Relaxed surfaces of CaSc2Rh3 (P4/mmm)

Miller indices refer to the conventional cell with roughly a = 3.2 Å, c = 10.2 Å. A slab's termination, or an adsorbate's site, needn't be the most stable one. Unless it was free, the lattice is the bulk crystal's, which may come from another functional.

A (001) slab (4 Ca, 12 Rh and 8 Sc atoms), relaxed in r2SCAN:
24
Lattice="4.58 0 0 0 4.58 0 0 0 35.0809" pbc="T T F"
Ca 0 0 7.695
Rh 2.29 0 9.486
Rh 0 2.29 9.486
Sc 2.29 2.29 10.805
Sc 0 0 10.966
Rh 2.29 0 12.538
Rh 0 2.29 12.538
Sc 2.29 2.29 14.119
Sc 0 0 14.174
Rh 2.29 0 15.607
Rh 0 2.29 15.607
Ca 2.29 2.29 17.52
Ca 0 0 17.561
Rh 2.29 0 19.474
Rh 0 2.29 19.474
Sc 2.29 2.29 20.907
Sc 0 0 20.962
Rh 2.29 0 22.543
Rh 0 2.29 22.543
Sc 2.29 2.29 24.114
Sc 0 0 24.276
Rh 2.29 0 25.595
Rh 0 2.29 25.595
Ca 2.29 2.29 27.386

A (001) slab (2 Ca, 6 Rh and 4 Sc atoms), relaxed in r2SCAN with the first 6 atoms held:
12
Lattice="3.2386 0 0 0 3.2386 0 0 0 33.1439" pbc="T T F"
Sc 0 0 12.208
Rh 1.619 1.619 13.666
Ca 0 0 15.603
Rh 1.619 1.619 17.54
Sc 0 0 18.999
Rh 1.619 1.619 20.619
Rh 1.619 1.619 7.682
Sc 0 0 8.955
Rh 1.619 1.619 10.619
Sc 0 0 22.226
Rh 1.619 1.619 23.751
Ca 0 0 25.538
